Relaxed surfaces of CdTe (Pa-3)

Miller indices refer to the conventional cell with roughly a = 8.0 Å. A slab's termination, or an adsorbate's site, needn't be the most stable one. Unless it was free, the lattice is the bulk crystal's, which may come from another functional.

A (111) slab (24 Cd and 24 Te atoms), relaxed in r2SCAN+rVV10:
48
Lattice="11.2394 0 0 5.6197 9.7336 0 0 0 27.4447" pbc="T T F"
Te 0 0 6.519
Cd 11.942 2.189 8.06
Cd 7.165 8.031 8.06
Cd 14.612 9.247 8.06
Te 9.951 4.034 8.395
Te 14.01 6.601 8.395
Te 9.758 8.832 8.395
Cd 11.239 6.489 9.039
Cd 5.62 3.245 9.696
Te 7.236 0.947 9.785
Te 2.822 2.993 9.785
Te 6.801 5.793 9.785
Cd 2.954 0.272 10.672
Cd 9.527 2.422 10.672
Cd 4.379 7.039 10.672
Te 0 0 10.93
Te 11.239 6.489 11.84
Cd 12.993 4.271 12.135
Cd 8.442 6.08 12.135
Cd 12.284 9.116 12.135
Te 4.394 0.727 13.115
Te 8.413 3.442 13.115
Te 4.052 5.565 13.115
Cd 5.62 3.245 13.673
Cd 0 0 13.772
Te 12.465 2.517 14.33
Te 7.187 7.414 14.33
Te 14.066 9.536 14.33
Cd 10.195 3.862 15.309
Cd 14.037 6.898 15.309
Cd 9.486 8.707 15.309
Te 11.239 6.489 15.604
Te 5.62 3.245 16.514
Cd 7.333 0.823 16.773
Cd 2.666 2.972 16.773
Cd 6.861 5.939 16.773
Cd 0 0 17.749
Te 2.797 0.251 17.66
Te 9.623 2.297 17.66
Te 4.438 7.185 17.66
Cd 11.239 6.489 18.406
Te 12.721 4.146 19.05
Te 8.469 6.378 19.05
Te 12.528 8.944 19.05
Cd 4.918 1.055 19.385
Cd 7.867 3.731 19.385
Cd 4.075 4.947 19.385
Te 5.62 3.245 20.926

A (100) slab (16 Cd and 16 Te atoms), relaxed in r2SCAN+rVV10:
32
Lattice="7.9475 0 0 0 7.9475 0 0 0 28.0304" pbc="T T F"
Te 1.187 1.087 6.893
Te 2.786 5.061 6.893
Cd 7.212 2.645 7.999
Cd 4.709 6.619 7.999
Cd 2.685 2.826 8.569
Cd 1.288 6.8 8.569
Te 5.039 1.246 9.009
Te 6.883 5.22 9.009
Te 1.143 2.795 11.079
Te 2.831 6.768 11.079
Cd 6.719 1.204 11.369
Cd 5.203 5.177 11.369
Cd 2.78 1.168 12.698
Cd 1.194 5.142 12.698
Te 5.099 2.834 12.975
Te 6.822 6.808 12.975
Te 1.125 1.14 15.055
Te 2.848 5.114 15.055
Cd 6.754 2.805 15.332
Cd 5.167 6.779 15.332
Cd 2.745 2.77 16.662
Cd 1.229 6.744 16.662
Te 5.117 1.179 16.952
Te 6.805 5.153 16.952
Te 1.065 2.728 19.022
Te 2.909 6.702 19.022
Cd 6.659 1.148 19.461
Cd 5.262 5.122 19.461
Cd 3.238 1.329 20.031
Cd 0.735 5.303 20.031
Te 5.161 2.887 21.137
Te 6.76 6.86 21.137
